Relaxed structures: Bi2InO4F

Biaxial strain was applied to Bi2InO4F in the (001) plane. Positive strain is tensile. Indices refer to the conventional cell of the ordered crystal (C2/m). The atoms and the rest of the lattice relaxed, so that the only stress is the imposed one.

Bi2InO4F (C2/m), relaxed in r2SCAN (VASP):
{"group": "C2/m", "cell": {"a": 10.639, "b": 3.426, "c": 6.802, "beta": 114.72}, "sites": [["Bi", "4i", 0.1951, 0, 0.7021], ["F", "2d", 0, 0.5, 0.5], ["In", "2a", 0, 0, 0], ["O", "4i", 0.1232, 0.5, 0.9646], ["O", "4i", 0.1743, 0, 0.3224]]}

Bi2InO4F (C2/m), relaxed in PBEsol (GPAW):
{"group": "C2/m", "cell": {"a": 10.574, "b": 3.408, "c": 6.752, "beta": 114.51}, "sites": [["Bi", "4i", 0.1938, 0, 0.7023], ["F", "2d", 0, 0.5, 0.5], ["In", "2a", 0, 0, 0], ["O", "4i", 0.1236, 0.5, 0.9627], ["O", "4i", 0.1737, 0, 0.3225]]}

Bi2InO4F (C2/m), relaxed in PBEsol+D3(BJ) (SIESTA):
{"group": "C2/m", "cell": {"a": 10.477, "b": 3.411, "c": 6.717, "beta": 113.73}, "sites": [["Bi", "4i", 0.1904, 0, 0.7022], ["F", "2d", 0, 0.5, 0.5], ["In", "2a", 0, 0, 0], ["O", "4i", 0.1248, 0.5, 0.9552], ["O", "4i", 0.1705, 0, 0.3221]]}

Bi2InO4F (C2/m), -1.6% biaxial strain in the (001) plane, relaxed in r2SCAN (VASP):
{"group": "C2/m", "cell": {"a": 10.468, "b": 3.371, "c": 6.838, "beta": 113.81}, "sites": [["Bi", "4i", 0.1942, 0, 0.7029], ["F", "2d", 0, 0.5, 0.5], ["In", "2a", 0, 0, 0], ["O", "4i", 0.125, 0.5, 0.9634], ["O", "4i", 0.1712, 0, 0.3217]]}

Bi2InO4F (C2/m), -1.6% biaxial strain in the (001) plane, relaxed in PBEsol (GPAW):
{"group": "C2/m", "cell": {"a": 10.405, "b": 3.353, "c": 6.792, "beta": 113.62}, "sites": [["Bi", "4i", 0.1931, 0, 0.7029], ["F", "2d", 0, 0.5, 0.5], ["In", "2a", 0, 0, 0], ["O", "4i", 0.1255, 0.5, 0.9619], ["O", "4i", 0.1705, 0, 0.322]]}

Bi2InO4F (C2/m), -1.6% biaxial strain in the (001) plane, relaxed in PBEsol+D3(BJ) (SIESTA):
{"group": "C2/m", "cell": {"a": 10.31, "b": 3.356, "c": 6.767, "beta": 112.92}, "sites": [["Bi", "4i", 0.19, 0, 0.7022], ["F", "2d", 0, 0.5, 0.5], ["In", "2a", 0, 0, 0], ["O", "4i", 0.1267, 0.5, 0.9553], ["O", "4i", 0.167, 0, 0.3222]]}

Bi2InO4F (C2/m), -0.8% biaxial strain in the (001) plane, relaxed in r2SCAN (VASP):
{"group": "C2/m", "cell": {"a": 10.553, "b": 3.399, "c": 6.818, "beta": 114.26}, "sites": [["Bi", "4i", 0.1946, 0, 0.7026], ["F", "2d", 0, 0.5, 0.5], ["In", "2a", 0, 0, 0], ["O", "4i", 0.1241, 0.5, 0.9639], ["O", "4i", 0.1728, 0, 0.322]]}

Bi2InO4F (C2/m), -0.8% biaxial strain in the (001) plane, relaxed in PBEsol (GPAW):
{"group": "C2/m", "cell": {"a": 10.49, "b": 3.38, "c": 6.771, "beta": 114.06}, "sites": [["Bi", "4i", 0.1935, 0, 0.7026], ["F", "2d", 0, 0.5, 0.5], ["In", "2a", 0, 0, 0], ["O", "4i", 0.1245, 0.5, 0.9622], ["O", "4i", 0.1721, 0, 0.3222]]}

Bi2InO4F (C2/m), -0.8% biaxial strain in the (001) plane, relaxed in PBEsol+D3(BJ) (SIESTA):
{"group": "C2/m", "cell": {"a": 10.394, "b": 3.383, "c": 6.74, "beta": 113.32}, "sites": [["Bi", "4i", 0.1902, 0, 0.7022], ["F", "2d", 0, 0.5, 0.5], ["In", "2a", 0, 0, 0], ["O", "4i", 0.1257, 0.5, 0.9552], ["O", "4i", 0.1688, 0, 0.3222]]}

Bi2InO4F (C2/m), +0.8% biaxial strain in the (001) plane, relaxed in r2SCAN (VASP):
{"group": "C2/m", "cell": {"a": 10.724, "b": 3.454, "c": 6.79, "beta": 115.2}, "sites": [["Bi", "4i", 0.1955, 0, 0.7016], ["F", "2d", 0, 0.5, 0.5], ["In", "2a", 0, 0, 0], ["O", "4i", 0.1223, 0.5, 0.9654], ["O", "4i", 0.1757, 0, 0.3227]]}

Bi2InO4F (C2/m), +0.8% biaxial strain in the (001) plane, relaxed in PBEsol (GPAW):
{"group": "C2/m", "cell": {"a": 10.659, "b": 3.435, "c": 6.736, "beta": 114.98}, "sites": [["Bi", "4i", 0.1942, 0, 0.7018], ["F", "2d", 0, 0.5, 0.5], ["In", "2a", 0, 0, 0], ["O", "4i", 0.1226, 0.5, 0.9633], ["O", "4i", 0.1753, 0, 0.3228]]}

Bi2InO4F (C2/m), +0.8% biaxial strain in the (001) plane, relaxed in PBEsol+D3(BJ) (SIESTA):
{"group": "C2/m", "cell": {"a": 10.561, "b": 3.438, "c": 6.697, "beta": 114.14}, "sites": [["Bi", "4i", 0.1906, 0, 0.7021], ["F", "2d", 0, 0.5, 0.5], ["In", "2a", 0, 0, 0], ["O", "4i", 0.1239, 0.5, 0.9553], ["O", "4i", 0.1722, 0, 0.3221]]}

Bi2InO4F (C2/m), +1.6% biaxial strain in the (001) plane, relaxed in r2SCAN (VASP):
{"group": "C2/m", "cell": {"a": 10.809, "b": 3.481, "c": 6.781, "beta": 115.7}, "sites": [["Bi", "4i", 0.196, 0, 0.7009], ["F", "2d", 0, 0.5, 0.5], ["In", "2a", 0, 0, 0], ["O", "4i", 0.1214, 0.5, 0.9663], ["O", "4i", 0.1772, 0, 0.3231]]}

Bi2InO4F (C2/m), +1.6% biaxial strain in the (001) plane, relaxed in PBEsol (GPAW):
{"group": "C2/m", "cell": {"a": 10.744, "b": 3.462, "c": 6.724, "beta": 115.47}, "sites": [["Bi", "4i", 0.1947, 0, 0.7013], ["F", "2d", 0, 0.5, 0.5], ["In", "2a", 0, 0, 0], ["O", "4i", 0.1217, 0.5, 0.964], ["O", "4i", 0.1768, 0, 0.3231]]}

Bi2InO4F (C2/m), +1.6% biaxial strain in the (001) plane, relaxed in PBEsol+D3(BJ) (SIESTA):
{"group": "C2/m", "cell": {"a": 10.645, "b": 3.465, "c": 6.676, "beta": 114.57}, "sites": [["Bi", "4i", 0.1908, 0, 0.702], ["F", "2d", 0, 0.5, 0.5], ["In", "2a", 0, 0, 0], ["O", "4i", 0.1231, 0.5, 0.9555], ["O", "4i", 0.1739, 0, 0.3221]]}

Bi2InO4F (C2/m), +1.6% biaxial strain in the (001) plane, other dimensions held, relaxed in r2SCAN (VASP):
{"group": "C2/m", "cell": {"a": 10.809, "b": 3.481, "c": 6.822, "beta": 115.06}, "sites": [["Bi", "4i", 0.1969, 0, 0.7015], ["F", "2d", 0, 0.5, 0.5], ["In", "2a", 0, 0, 0], ["O", "4i", 0.1221, 0.5, 0.9684], ["O", "4i", 0.1766, 0, 0.3227]]}

Bi2InO4F (C2/m), +1.6% biaxial strain in the (001) plane, other dimensions held, relaxed in PBEsol (GPAW):
{"group": "C2/m", "cell": {"a": 10.743, "b": 3.462, "c": 6.77, "beta": 114.85}, "sites": [["Bi", "4i", 0.1956, 0, 0.7018], ["F", "2d", 0, 0.5, 0.5], ["In", "2a", 0, 0, 0], ["O", "4i", 0.1224, 0.5, 0.9662], ["O", "4i", 0.1761, 0, 0.3226]]}

Bi2InO4F (C2/m), +1.6% biaxial strain in the (001) plane, other dimensions held, relaxed in PBEsol+D3(BJ) (SIESTA):
{"group": "C2/m", "cell": {"a": 10.645, "b": 3.465, "c": 6.736, "beta": 114.07}, "sites": [["Bi", "4i", 0.1917, 0, 0.7023], ["F", "2d", 0, 0.5, 0.5], ["In", "2a", 0, 0, 0], ["O", "4i", 0.1238, 0.5, 0.9574], ["O", "4i", 0.1731, 0, 0.3216]]}
